Relaxed point defects in ScLa3O6 (Ia-3)

Each is one defect in a periodic cell, named by the atoms that it adds and removes. Nearby atoms may have rearranged, and its site needn't be the most stable one. Unless it was free, the lattice is the bulk crystal's, which may come from another functional.

One O vacancy (La24O47Sc8, charge +2), loosely relaxed in r2SCAN:
79
Lattice="0 0 -11 0 11 0 11 0 0" pbc="T T T"
La 8.248 0.364 -10.99
La 2.756 10.649 -10.986
La 10.979 8.272 -10.657
La 5.477 2.738 -10.587
O 1.236 3.792 -9.662
O 7.231 4.11 -9.674
O 1.767 6.899 -9.664
O 9.262 9.636 -9.661
O 9.692 1.769 -9.609
O 6.82 7.279 -9.624
O 4.202 9.199 -9.648
O 3.761 1.402 -9.427
O 4.029 4.217 -9.26
O 6.887 1.304 -9.205
O 9.605 6.839 -9.246
O 1.409 9.673 -9.236
Sc 2.54 2.911 -8.431
La 5.237 10.786 -8.356
Sc 8.259 2.731 -8.257
La 5.85 5.532 -8.257
Sc 2.696 8.174 -8.292
Sc 8.274 8.245 -8.256
La 10.671 0.004 -8.234
La 0.303 5.562 -8.227
O 1.524 1.376 -7.252
O 9.592 4.176 -7.265
O 4.103 6.865 -7.263
O 6.944 9.639 -7.264
O 6.729 3.665 -6.898
O 1.77 4.148 -6.887
O 1.335 7.297 -6.9
O 9.715 9.244 -6.883
O 9.285 1.385 -6.806
O 7.273 6.85 -6.838
O 3.924 9.757 -6.743
La 0.022 2.756 -5.852
La 5.547 8.228 -5.825
La 8.239 5.119 -5.519
La 2.762 5.878 -5.503
La 8.285 10.632 -5.494
La 2.714 0.266 -5.433
La 10.974 8.228 -5.127
La 5.594 2.759 -5.04
O 7.308 1.392 -4.154
O 3.762 4.086 -4.216
O 9.218 6.861 -4.195
O 1.73 9.63 -4.203
O 1.326 1.742 -4.095
O 9.679 3.738 -4.125
O 4.172 7.271 -4.103
O 6.851 9.23 -4.102
O 4.196 1.227 -3.921
O 6.846 4.14 -3.751
O 1.395 6.825 -3.733
O 9.627 9.665 -3.725
La 5.119 5.491 -2.764
La 10.616 5.506 -2.768
Sc 8.269 2.726 -2.719
Sc 2.703 2.783 -2.72
Sc 2.762 8.233 -2.737
Sc 8.257 8.241 -2.75
La 0.349 10.997 -2.727
La 5.886 10.977 -2.744
O 9.592 1.326 -1.772
O 1.394 4.153 -1.823
O 6.879 6.789 -1.783
O 4.111 9.694 -1.755
O 6.796 1.759 -1.358
O 4.15 3.726 -1.38
O 3.703 6.896 -1.351
O 9.68 7.259 -1.39
O 1.335 9.269 -1.363
O 1.793 1.405 -1.296
O 9.224 4.109 -1.332
O 7.287 9.597 -1.312
La 10.953 2.754 -0.403
La 5.521 8.234 -0.41
La 2.721 5.179 -0.057
La 8.241 5.859 -0.005

One O vacancy (La24O47Sc8, charge +1, atomic moments summing to 0.3 μB), relaxed in r2SCAN:
79
Lattice="0 0 -11 0 11 0 11 0 0" pbc="T T T"
La 8.251 0.363 -10.983
La 2.759 10.64 -10.994
La 10.987 8.268 -10.652
La 5.482 2.741 -10.606
O 1.256 3.766 -9.655
O 7.246 4.1 -9.669
O 1.739 6.89 -9.687
O 9.259 9.637 -9.663
O 9.694 1.762 -9.605
O 6.812 7.26 -9.618
O 4.172 9.189 -9.628
O 3.751 1.396 -9.512
O 4.043 4.202 -9.257
O 9.598 6.832 -9.252
O 1.394 9.689 -9.25
O 6.884 1.31 -9.201
Sc 2.566 2.889 -8.422
La 5.853 5.505 -8.25
Sc 2.738 8.242 -8.26
Sc 8.251 8.241 -8.253
La 5.198 10.869 -8.306
Sc 8.246 2.734 -8.247
La 0.317 5.56 -8.243
La 10.665 10.998 -8.236
O 9.6 4.177 -7.258
O 4.111 6.816 -7.254
O 6.907 9.627 -7.304
O 1.533 1.35 -7.243
O 6.76 3.697 -6.872
O 1.77 4.135 -6.887
O 1.306 7.266 -6.885
O 9.691 9.243 -6.882
O 3.715 9.605 -6.851
O 9.273 1.38 -6.804
O 7.262 6.864 -6.829
La 0.025 2.748 -5.863
La 5.503 8.241 -5.857
La 8.253 5.123 -5.507
La 2.749 5.872 -5.506
La 8.243 10.633 -5.514
La 2.769 0.294 -5.447
La 10.991 8.252 -5.131
La 5.583 2.744 -5.04
O 3.766 4.099 -4.218
O 9.238 6.876 -4.198
O 1.79 9.635 -4.194
O 7.323 1.392 -4.133
O 1.343 1.75 -4.119
O 9.701 3.737 -4.125
O 4.177 7.274 -4.118
O 6.836 9.211 -4.113
O 4.131 1.322 -3.73
O 6.885 4.15 -3.726
O 1.394 6.838 -3.728
O 9.618 9.684 -3.74
La 0.367 0.003 -2.751
La 5.132 5.501 -2.76
La 10.63 5.506 -2.762
Sc 8.255 8.251 -2.758
Sc 2.753 2.747 -2.745
Sc 8.264 2.731 -2.729
Sc 2.764 8.246 -2.746
La 5.886 10.981 -2.745
O 9.61 1.314 -1.762
O 1.391 4.169 -1.798
O 6.882 6.805 -1.774
O 4.125 9.687 -1.76
O 6.81 1.759 -1.36
O 4.182 3.749 -1.379
O 9.68 7.258 -1.39
O 1.335 9.26 -1.384
O 1.786 1.392 -1.308
O 9.235 4.112 -1.324
O 3.729 6.897 -1.344
O 7.288 9.604 -1.323
La 10.97 2.749 -0.406
La 5.515 8.242 -0.385
La 2.727 5.181 -0.056
La 8.242 5.858 -0.006

One La vacancy (La23O48Sc8, charge -3), loosely relaxed in r2SCAN:
79
Lattice="0 0 -11 0 11 0 11 0 0" pbc="T T T"
La 2.732 10.611 -10.959
La 8.329 0.396 -10.832
La 5.488 2.75 -10.656
La 10.921 8.393 -10.472
O 3.733 1.384 -9.681
O 9.486 2.143 -9.728
O 7.141 4.165 -9.742
O 1.747 6.862 -9.683
O 6.758 7.181 -9.658
O 8.964 9.468 -9.717
O 1.326 3.745 -9.617
O 4.248 9.229 -9.634
O 4.093 4.194 -9.286
O 9.609 6.766 -9.256
O 1.516 9.59 -9.265
O 6.838 1.323 -9.23
La 5.119 0.001 -8.256
Sc 8.232 2.759 -8.263
La 0.367 5.499 -8.252
La 5.805 5.503 -8.252
Sc 2.714 8.278 -8.284
Sc 2.717 2.721 -8.224
Sc 8.231 8.244 -8.245
O 9.608 4.233 -7.253
O 6.836 9.677 -7.275
O 1.517 1.41 -7.241
O 4.092 6.806 -7.218
O 4.249 1.775 -6.873
O 6.759 3.823 -6.852
O 1.325 7.253 -6.89
O 8.965 1.536 -6.79
O 1.748 4.141 -6.822
O 7.146 6.838 -6.769
O 9.487 8.856 -6.78
O 3.737 9.618 -6.824
La 10.923 2.612 -6.034
La 5.487 8.243 -5.849
La 8.334 10.605 -5.676
La 2.731 0.39 -5.548
La 8.257 5.146 -5.503
La 2.747 5.853 -5.5
La 0.02 8.264 -5.171
La 5.563 2.732 -5.126
O 7.325 1.36 -4.158
O 3.778 4.114 -4.204
O 9.259 6.888 -4.156
O 1.824 9.617 -4.156
O 1.307 1.765 -4.145
O 9.719 3.715 -4.144
O 4.185 7.262 -4.09
O 6.874 9.25 -4.147
O 9.67 9.712 -3.78
O 4.132 1.322 -3.735
O 6.919 4.162 -3.704
O 1.397 6.825 -3.724
La 0.399 0.003 -2.751
La 5.959 -0.001 -2.751
Sc 2.753 2.726 -2.776
La 5.152 5.499 -2.759
La 10.641 5.5 -2.752
Sc 8.306 8.284 -2.757
Sc 8.307 2.718 -2.749
Sc 2.753 8.274 -2.731
O 1.397 4.176 -1.781
O 6.917 6.839 -1.806
O 4.129 9.682 -1.775
O 9.667 1.291 -1.728
O 1.827 1.385 -1.351
O 6.872 1.75 -1.362
O 4.187 3.743 -1.415
O 9.718 7.29 -1.364
O 1.306 9.236 -1.361
O 7.328 9.643 -1.352
O 9.258 4.112 -1.349
O 3.782 6.886 -1.303
La 5.563 8.278 -0.383
La 0.02 2.734 -0.337
La 2.745 5.149 -0.005
La 8.256 5.857 -0.005

One La vacancy (La23O48Sc8, charge -2, atomic moments summing to 0.9 μB), loosely relaxed in r2SCAN:
79
Lattice="0 0 -11 0 11 0 11 0 0" pbc="T T T"
La 2.744 10.609 -10.955
La 8.313 0.401 -10.84
La 5.464 2.748 -10.67
La 10.93 8.38 -10.461
O 3.725 1.39 -9.676
O 7.153 4.157 -9.737
O 1.731 6.866 -9.69
O 6.752 7.181 -9.656
O 8.937 9.486 -9.683
O 9.507 2.126 -9.643
O 1.324 3.748 -9.619
O 4.247 9.228 -9.632
O 4.089 4.195 -9.287
O 9.585 6.767 -9.257
O 1.507 9.596 -9.26
O 6.826 1.348 -9.236
La 5.116 0.002 -8.25
Sc 8.151 2.829 -8.265
La 0.354 5.506 -8.257
La 5.787 5.505 -8.258
Sc 2.717 8.278 -8.277
Sc 2.716 2.725 -8.235
Sc 8.171 8.199 -8.247
O 6.826 9.66 -7.272
O 1.497 1.409 -7.246
O 9.585 4.232 -7.246
O 4.089 6.805 -7.217
O 8.942 1.514 -6.851
O 4.24 1.779 -6.875
O 6.752 3.822 -6.852
O 1.324 7.253 -6.892
O 1.729 4.14 -6.823
O 7.145 6.844 -6.773
O 9.5 8.864 -6.833
O 3.727 9.616 -6.829
La 10.945 2.631 -6.035
La 5.464 8.259 -5.84
La 8.32 10.569 -5.665
La 2.736 0.391 -5.552
La 8.261 5.15 -5.49
La 2.738 5.84 -5.497
La 0.054 8.262 -5.163
La 5.554 2.717 -5.12
O 7.363 1.35 -4.187
O 1.31 1.767 -4.152
O 3.79 4.114 -4.207
O 9.276 6.895 -4.165
O 1.836 9.609 -4.156
O 9.726 3.712 -4.143
O 4.184 7.255 -4.086
O 6.888 9.248 -4.148
O 9.682 9.714 -3.802
O 4.14 1.318 -3.734
O 6.932 4.146 -3.693
O 1.401 6.826 -3.724
Sc 2.762 2.727 -2.779
Sc 8.323 8.277 -2.755
La 0.405 10.997 -2.758
La 5.963 10.999 -2.764
Sc 8.323 2.722 -2.75
La 5.155 5.502 -2.745
La 10.655 5.502 -2.747
Sc 2.762 8.274 -2.728
O 1.4 4.171 -1.776
O 6.934 6.852 -1.817
O 4.144 9.685 -1.781
O 9.682 1.286 -1.697
O 1.833 1.391 -1.351
O 6.883 1.745 -1.365
O 4.183 3.743 -1.42
O 9.725 7.293 -1.363
O 1.311 9.236 -1.352
O 9.277 4.1 -1.331
O 3.788 6.889 -1.297
O 7.347 9.653 -1.342
La 5.557 8.278 -0.389
La 0.056 2.741 -0.346
La 2.744 5.162 -0.009
La 8.262 5.864 -0.015

One Sc vacancy (La24O48Sc7, charge -3), loosely relaxed in r2SCAN:
79
Lattice="0 0 -11 0 11 0 11 0 0" pbc="T T T"
La 8.259 0.386 -10.979
La 8.303 5.868 -10.99
La 5.562 2.844 -10.72
La 0.027 8.264 -10.618
O 4.279 1.07 -10.182
O 0.818 4.286 -9.938
O 4.437 4.685 -9.786
O 7.415 4.142 -9.654
O 9.213 9.603 -9.694
O 9.749 1.73 -9.622
O 1.76 6.972 -9.638
O 6.869 7.303 -9.631
O 4.158 9.085 -9.645
O 1.378 9.749 -9.264
O 6.974 1.36 -9.242
O 9.602 6.868 -9.198
Sc 8.25 2.748 -8.25
La 5.897 5.533 -8.287
Sc 2.753 8.249 -8.25
Sc 8.253 8.248 -8.25
La 5.22 10.939 -8.346
La 10.608 10.969 -8.209
La 0.283 5.558 -8.147
O 9.528 4.136 -7.261
O 6.906 9.631 -7.303
O 4.125 6.748 -7.235
O 6.756 3.768 -6.875
O 1.348 7.414 -6.856
O 9.639 9.194 -6.871
O 3.746 9.523 -6.861
O 9.089 1.358 -6.844
O 7.296 6.896 -6.807
O 1.069 0.818 -6.714
O 4.686 1.214 -6.564
O 1.223 4.43 -6.316
La 5.483 8.236 -5.887
La 10.944 2.657 -5.781
La 8.25 5.116 -5.522
La 2.716 5.893 -5.468
La 8.203 10.628 -5.514
La 2.844 0.276 -5.442
La 5.535 2.716 -5.106
La 0.012 8.305 -5.133
O 3.769 4.122 -4.251
O 9.227 6.899 -4.2
O 7.309 1.368 -4.137
O 9.634 3.694 -4.099
O 4.2 7.289 -4.103
O 6.803 9.224 -4.104
O 1.804 9.597 -4.131
O 1.363 1.756 -4.026
O 6.903 4.195 -3.712
O 1.372 6.866 -3.695
O 9.605 9.699 -3.726
O 4.146 1.344 -3.587
Sc 2.751 2.75 -2.751
Sc 8.251 2.75 -2.751
La 5.116 5.475 -2.76
La 10.631 5.489 -2.814
Sc 2.752 8.249 -2.751
Sc 8.253 8.25 -2.751
La 0.385 0.025 -2.737
La 5.874 0.008 -2.696
O 1.357 4.153 -1.914
O 9.597 1.302 -1.793
O 6.901 6.799 -1.776
O 4.133 9.633 -1.807
O 4.141 3.739 -1.475
O 6.867 1.801 -1.404
O 9.195 4.131 -1.367
O 3.699 6.902 -1.371
O 9.703 7.272 -1.398
O 1.305 9.21 -1.401
O 1.737 1.377 -1.251
O 7.277 9.6 -1.302
La 10.965 2.775 -0.397
La 5.491 8.191 -0.369
La 2.665 5.223 -0.064
La 2.785 10.603 -0.032

One interstitial O atom (La24O49Sc8, charge -2), loosely relaxed in r2SCAN:
81
Lattice="0 0 -11 0 11 0 11 0 0" pbc="T T T"
O 0.003 -0.001 -10.998
La 8.266 5.869 -10.979
La 2.602 10.615 -10.936
La 5.498 2.699 -10.643
La 10.937 8.403 -10.622
O 3.692 1.345 -9.678
O 1.327 3.684 -9.652
O 7.19 4.135 -9.712
O 1.744 6.873 -9.704
O 9.577 2.021 -9.596
O 6.789 7.245 -9.608
O 4.148 9.222 -9.606
O 8.978 9.594 -9.578
O 4.096 4.154 -9.252
O 6.88 1.301 -9.249
O 9.61 6.856 -9.226
O 1.408 9.576 -8.979
La 10.62 0.064 -8.4
Sc 2.739 2.74 -8.26
Sc 8.22 2.763 -8.283
La 0.36 5.493 -8.29
La 5.831 5.504 -8.252
La 5.13 10.979 -8.264
Sc 2.725 8.224 -8.235
Sc 8.236 8.275 -8.225
O 1.349 1.322 -7.309
O 9.611 4.219 -7.243
O 4.115 6.79 -7.22
O 6.868 9.705 -7.197
O 9.223 1.394 -6.858
O 4.163 1.747 -6.906
O 6.79 3.783 -6.886
O 1.293 7.192 -6.867
O 9.708 9.254 -6.874
O 1.757 4.091 -6.845
O 7.223 6.884 -6.792
O 3.757 9.604 -6.786
La 10.979 2.74 -5.875
La 5.5 8.248 -5.832
La 2.711 0.357 -5.505
La 8.257 5.169 -5.504
La 2.75 5.828 -5.499
La 8.297 10.641 -5.498
La 5.507 2.747 -5.17
La 0.027 8.257 -5.129
O 7.246 1.389 -4.221
O 3.784 4.113 -4.209
O 9.252 6.905 -4.155
O 1.3 1.744 -4.127
O 9.712 3.803 -4.134
O 4.215 7.215 -4.115
O 6.846 9.246 -4.096
O 1.781 9.605 -4.144
O 4.138 1.292 -3.803
O 6.891 4.206 -3.782
O 1.397 6.781 -3.754
O 9.658 9.674 -3.691
Sc 2.771 2.72 -2.776
Sc 8.285 2.774 -2.764
La 5.879 0.02 -2.739
La 5.175 5.493 -2.749
La 10.645 5.499 -2.708
Sc 2.782 8.231 -2.72
Sc 8.266 8.26 -2.741
La 0.385 10.936 -2.596
O 9.598 1.419 -2.024
O 1.397 4.141 -1.773
O 6.911 6.841 -1.749
O 4.13 9.697 -1.748
O 2.028 1.404 -1.421
O 6.858 1.773 -1.394
O 4.219 3.751 -1.392
O 1.427 8.976 -1.407
O 9.254 4.121 -1.301
O 3.812 6.863 -1.293
O 9.682 7.307 -1.35
O 7.314 9.65 -1.323
La 0.065 2.594 -0.382
La 5.508 8.292 -0.357
La 8.406 0.38 -0.069
La 2.742 5.128 -0.022

One interstitial La atom (La25O48Sc8, charge +3), loosely relaxed in r2SCAN:
81
Lattice="0 0 -11 0 11 0 11 0 0" pbc="T T T"
La 5.468 2.605 -10.669
La 10.995 8.146 -10.708
O 10.032 1.055 -9.981
O 6.604 0.682 -9.705
O 3.52 1.409 -9.665
O 1.735 6.831 -9.725
O 6.777 7.013 -9.722
O 1.26 3.703 -9.603
O 7.232 3.947 -9.613
O 4.179 9.104 -9.6
O 9.588 6.462 -9.45
O 9.106 9.257 -9.452
O 4.092 4.155 -9.277
O 1.482 9.546 -9.33
Sc 8.265 7.626 -8.57
La 0.44 5.499 -8.252
La 5.671 5.5 -8.253
Sc 2.749 8.171 -8.263
La 0.201 10.997 -8.252
La 4.742 0.003 -8.248
Sc 2.746 2.828 -8.239
La 8.164 10.986 -8.23
Sc 8.262 3.365 -7.943
O 1.48 1.447 -7.173
O 4.097 6.849 -7.222
O 9.12 1.738 -7.062
O 9.583 4.534 -7.061
O 4.171 1.904 -6.904
O 7.233 7.063 -6.893
O 1.262 7.292 -6.9
O 6.779 3.985 -6.785
O 1.736 4.167 -6.781
O 3.515 9.591 -6.839
O 6.585 10.349 -6.758
O 10.009 9.929 -6.525
La 10.993 2.851 -5.802
La 5.469 8.405 -5.829
La 2.752 5.891 -5.471
La 2.779 0.436 -5.413
La 8.164 5.389 -5.3
La 5.507 2.764 -5.131
La 0.085 8.317 -5.105
La 8.408 10.729 -4.977
O 9.651 3.861 -4.153
O 3.732 4.119 -4.187
O 7.249 1.483 -4.146
O 1.328 1.813 -4.136
O 9.328 6.978 -4.15
O 4.218 7.319 -4.13
O 6.906 9.22 -4.07
O 1.86 9.63 -4.144
O 4.141 1.341 -3.714
O 6.867 4.23 -3.685
O 1.438 6.849 -3.717
O 9.668 9.608 -3.377
La 5.787 -0.001 -2.753
Sc 8.274 2.827 -2.825
La 10.728 5.497 -2.755
Sc 2.784 8.221 -2.756
Sc 2.785 2.777 -2.747
La 5.084 5.5 -2.75
Sc 8.277 8.169 -2.677
La 0.496 10.998 -2.745
O 9.653 1.377 -2.122
O 1.436 4.146 -1.788
O 6.869 6.771 -1.818
O 4.141 9.659 -1.79
O 1.868 1.369 -1.358
O 6.886 1.764 -1.425
O 4.218 3.687 -1.372
O 9.326 4.012 -1.355
O 9.658 7.126 -1.352
O 1.334 9.176 -1.366
O 7.25 9.521 -1.354
O 3.73 6.881 -1.316
La 8.397 0.271 -0.495
La 0.087 2.678 -0.398
La 5.506 8.228 -0.375
La 8.161 5.606 -0.208
La 2.778 10.56 -0.085
La 2.751 5.108 -0.035

One interstitial Sc atom (La24O48Sc9, charge +3), loosely relaxed in r2SCAN:
81
Lattice="0 0 -11 0 11 0 11 0 0" pbc="T T T"
La 5.479 2.669 -10.656
La 10.99 8.218 -10.656
O 9.91 1.264 -9.799
O 3.643 1.393 -9.663
O 7.212 4.043 -9.651
O 1.691 6.848 -9.731
O 1.292 3.716 -9.59
O 6.784 7.147 -9.649
O 4.196 9.178 -9.618
O 8.972 9.562 -9.484
O 6.934 1.053 -9.303
O 9.555 6.754 -9.271
O 1.473 9.593 -9.322
O 4.094 4.155 -9.241
Sc 8.157 7.93 -8.422
La 4.92 0.002 -8.257
Sc 2.769 8.192 -8.258
La 0.109 10.998 -8.252
Sc 8.227 0 -8.248
Sc 2.769 2.807 -8.244
La 0.379 5.498 -8.248
La 5.738 5.5 -8.249
Sc 8.158 3.068 -8.082
O 4.094 6.847 -7.261
O 1.474 1.405 -7.182
O 9.554 4.245 -7.229
O 6.93 9.95 -7.195
O 8.971 1.44 -7.014
O 4.196 1.823 -6.881
O 6.785 3.854 -6.855
O 7.216 6.954 -6.853
O 1.294 7.277 -6.912
O 1.693 4.148 -6.772
O 3.648 9.606 -6.839
O 9.911 9.735 -6.701
La 10.99 2.78 -5.846
La 5.485 8.323 -5.843
La 2.745 5.876 -5.486
La 2.782 0.404 -5.421
La 8.22 5.259 -5.419
La 5.504 2.778 -5.11
La 0.049 8.286 -5.141
La 8.38 10.69 -5.147
O 9.679 3.79 -4.152
O 3.73 4.12 -4.169
O 9.281 6.916 -4.171
O 1.807 9.614 -4.172
O 7.267 1.451 -4.138
O 1.321 1.8 -4.138
O 4.213 7.288 -4.139
O 6.84 9.27 -4.135
O 4.131 1.345 -3.71
O 6.901 4.228 -3.738
O 1.417 6.836 -3.738
O 9.662 9.61 -3.514
Sc 8.295 2.819 -2.801
La 5.124 5.498 -2.756
La 10.704 5.498 -2.753
Sc 2.77 8.216 -2.755
La 0.463 0 -2.747
Sc 2.768 2.778 -2.744
Sc 8.292 8.176 -2.702
La 5.813 10.998 -2.746
O 9.658 1.383 -1.986
O 1.417 4.16 -1.763
O 6.898 6.769 -1.76
O 4.129 9.653 -1.798
O 6.835 1.726 -1.365
O 4.214 3.712 -1.362
O 9.679 7.205 -1.35
O 1.322 9.193 -1.363
O 7.273 9.547 -1.365
O 1.81 1.38 -1.327
O 9.28 4.08 -1.331
O 3.737 6.875 -1.329
La 8.374 0.31 -0.351
La 0.048 2.704 -0.366
La 5.503 8.234 -0.392
La 8.22 5.736 -0.081
La 2.79 10.592 -0.081
La 2.745 5.121 -0.014

O in place of one La atom (La23O49Sc8, charge +1, atomic moments summing to 1.7 μB), loosely relaxed in r2SCAN:
80
Lattice="0 0 -11 0 11 0 11 0 0" pbc="T T T"
La 2.752 10.659 -10.967
La 8.311 0.532 -10.936
La 5.446 2.754 -10.684
La 0.043 8.293 -10.566
O 3.735 1.383 -9.663
O 9.491 2.168 -9.713
O 7.119 4.186 -9.745
O 1.693 6.886 -9.728
O 1.346 3.765 -9.619
O 6.757 7.236 -9.61
O 4.207 9.226 -9.603
O 6.83 1.349 -9.274
O 4.077 4.185 -9.277
O 9.541 6.866 -9.252
O 9.22 9.695 -9.302
O 1.508 9.609 -9.186
Sc 2.745 2.739 -8.282
Sc 8.173 2.838 -8.332
La 5.159 0.002 -8.242
La 5.744 5.45 -8.241
La 0.348 5.482 -8.249
Sc 8.006 8.009 -8.238
Sc 2.784 8.264 -8.171
O 9.992 10.1 -8.176
O 1.472 1.393 -7.286
O 9.587 4.226 -7.266
O 6.915 9.603 -7.254
O 4.087 6.811 -7.196
O 9.759 9.175 -7.148
O 4.244 1.75 -6.881
O 6.759 3.828 -6.873
O 1.309 7.256 -6.883
O 8.898 1.531 -6.827
O 1.723 4.105 -6.823
O 7.215 6.849 -6.798
O 3.757 9.592 -6.8
La 10.938 2.618 -6.036
La 5.474 8.251 -5.792
La 2.763 0.391 -5.524
La 8.277 5.113 -5.484
La 2.734 5.805 -5.479
La 8.268 10.648 -5.537
La 5.544 2.732 -5.135
La 0.13 8.259 -5.083
O 7.34 1.336 -4.196
O 1.32 1.763 -4.163
O 9.73 3.693 -4.162
O 3.794 4.113 -4.209
O 9.296 6.931 -4.208
O 4.186 7.249 -4.086
O 6.879 9.269 -4.097
O 1.846 9.613 -4.137
O 9.706 9.75 -3.87
O 4.154 1.314 -3.734
O 6.943 4.15 -3.705
O 1.405 6.852 -3.724
Sc 2.764 2.742 -2.779
Sc 8.335 2.765 -2.764
La 5.171 5.494 -2.753
La 10.661 5.489 -2.778
La 0.412 0.037 -2.749
La 5.937 0.02 -2.724
Sc 2.792 8.276 -2.717
Sc 8.309 8.262 -2.718
O 1.4 4.191 -1.789
O 6.943 6.869 -1.805
O 9.676 1.33 -1.738
O 4.155 9.709 -1.748
O 6.889 1.768 -1.369
O 4.182 3.757 -1.429
O 9.265 4.134 -1.362
O 9.733 7.294 -1.366
O 1.847 1.403 -1.348
O 3.794 6.905 -1.305
O 1.335 9.243 -1.341
O 7.407 9.647 -1.241
La 5.524 8.285 -0.388
La 0.056 2.757 -0.336
La 2.75 5.164 -0.033
La 8.251 5.838 -0.037

O in place of one La atom (La23O49Sc8, charge -1, atomic moments summing to 1.7 μB), loosely relaxed in r2SCAN:
80
Lattice="0 0 -11 0 11 0 11 0 0" pbc="T T T"
La 8.28 0.562 -10.982
La 8.291 5.874 -10.97
La 2.798 10.62 -10.948
La 5.435 2.76 -10.661
La 0.081 8.331 -10.486
O 9.474 2.313 -9.661
O 7.121 4.186 -9.727
O 1.733 6.855 -9.699
O 3.744 1.388 -9.649
O 1.338 3.742 -9.61
O 6.795 7.202 -9.588
O 4.296 9.242 -9.603
O 8.696 9.59 -9.545
O 6.837 1.375 -9.263
O 4.081 4.2 -9.281
O 1.574 9.581 -9.268
O 9.829 10.341 -9.349
O 9.61 6.864 -9.222
Sc 8.099 2.891 -8.255
La 5.174 0.006 -8.237
Sc 2.725 2.722 -8.231
La 0.357 5.492 -8.239
La 5.747 5.512 -8.244
Sc 2.764 8.277 -8.219
Sc 8.136 8.039 -8.02
O 1.491 1.417 -7.24
O 9.568 4.264 -7.227
O 4.086 6.825 -7.2
O 6.85 9.607 -7.234
O 8.921 1.522 -6.906
O 4.251 1.774 -6.867
O 6.742 3.843 -6.854
O 1.348 7.245 -6.887
O 1.724 4.138 -6.802
O 3.744 9.619 -6.818
O 7.108 6.817 -6.71
O 9.474 8.776 -6.725
La 10.953 2.64 -6.033
La 5.436 8.266 -5.785
La 2.743 0.397 -5.552
La 8.355 10.536 -5.63
La 2.75 5.824 -5.47
La 8.265 5.148 -5.446
La 5.562 2.733 -5.12
La 0.072 8.245 -5.14
O 7.385 1.352 -4.218
O 3.804 4.111 -4.193
O 1.317 1.763 -4.149
O 9.741 3.729 -4.133
O 9.273 6.891 -4.112
O 4.204 7.236 -4.057
O 6.9 9.249 -4.123
O 1.877 9.607 -4.135
O 9.71 9.713 -3.767
O 4.159 1.32 -3.736
O 6.949 4.154 -3.688
O 1.429 6.818 -3.7
Sc 2.792 2.728 -2.786
Sc 8.349 2.76 -2.778
La 5.965 10.998 -2.769
La 5.19 5.501 -2.73
La 10.666 5.52 -2.726
Sc 2.798 8.268 -2.713
Sc 8.347 8.278 -2.725
La 0.444 10.989 -2.743
O 1.413 4.171 -1.771
O 6.964 6.857 -1.765
O 4.195 9.686 -1.764
O 9.701 1.336 -1.745
O 1.871 1.39 -1.35
O 6.875 1.799 -1.401
O 4.189 3.752 -1.419
O 9.297 4.117 -1.314
O 3.828 6.89 -1.264
O 9.746 7.325 -1.318
O 1.374 9.208 -1.34
O 7.388 9.696 -1.3
La 0.117 2.747 -0.368
La 5.594 8.295 -0.355
La 2.757 5.167 -0.013

O in place of one La atom (La23O49Sc8, charge -3), loosely relaxed in r2SCAN:
80
Lattice="0 0 -11 0 11 0 11 0 0" pbc="T T T"
La 2.748 5.154 -10.993
La 8.284 5.864 -10.968
La 8.32 0.5 -10.879
La 2.764 10.613 -10.926
La 5.475 2.75 -10.645
La -0.001 8.364 -10.454
O 9.432 2.327 -9.759
O 8.719 9.361 -9.813
O 7.09 4.202 -9.748
O 1.779 6.841 -9.654
O 3.745 1.385 -9.642
O 1.345 3.732 -9.592
O 6.783 7.191 -9.616
O 4.332 9.261 -9.618
O 9.919 10.274 -9.609
O 4.09 4.192 -9.264
O 6.844 1.356 -9.205
O 9.627 6.759 -9.211
O 1.629 9.559 -9.242
La 5.156 0.004 -8.223
Sc 2.721 2.718 -8.212
Sc 8.218 2.798 -8.242
La 0.386 5.493 -8.227
La 5.787 5.504 -8.238
Sc 2.753 8.268 -8.23
Sc 8.177 8.131 -8.093
O 1.523 1.411 -7.219
O 9.619 4.255 -7.212
O 4.113 6.802 -7.168
O 6.854 9.645 -7.235
O 1.352 7.264 -6.866
O 8.963 1.56 -6.786
O 4.264 1.77 -6.844
O 6.754 3.852 -6.835
O 1.755 4.14 -6.789
O 7.167 6.849 -6.753
O 9.495 8.838 -6.771
O 3.762 9.614 -6.786
La 10.929 2.612 -6.015
La 5.482 8.257 -5.794
La 8.358 10.622 -5.666
La 2.74 0.398 -5.53
La 8.276 5.143 -5.471
La 2.749 5.845 -5.461
La 0.038 8.278 -5.15
La 5.562 2.742 -5.109
O 7.327 1.372 -4.165
O 3.797 4.128 -4.176
O 1.307 1.756 -4.12
O 9.731 3.733 -4.132
O 9.275 6.902 -4.15
O 4.2 7.256 -4.05
O 6.89 9.272 -4.139
O 1.851 9.623 -4.12
O 9.706 9.75 -3.791
O 4.134 1.332 -3.717
O 6.932 4.179 -3.691
O 1.408 6.837 -3.704
Sc 2.762 2.722 -2.751
Sc 8.325 2.753 -2.751
La 0.416 0.002 -2.706
La 5.965 0.016 -2.75
La 5.17 5.502 -2.721
La 10.649 5.52 -2.735
Sc 2.771 8.291 -2.698
Sc 8.319 8.285 -2.724
O 9.674 1.342 -1.758
O 1.398 4.186 -1.76
O 6.953 6.867 -1.799
O 4.156 9.685 -1.758
O 6.869 1.803 -1.379
O 4.182 3.742 -1.398
O 9.729 7.317 -1.353
O 7.354 9.672 -1.363
O 1.858 1.391 -1.329
O 9.264 4.147 -1.346
O 3.826 6.885 -1.253
O 1.354 9.208 -1.337
La 5.601 8.302 -0.364
La 0.032 2.745 -0.322
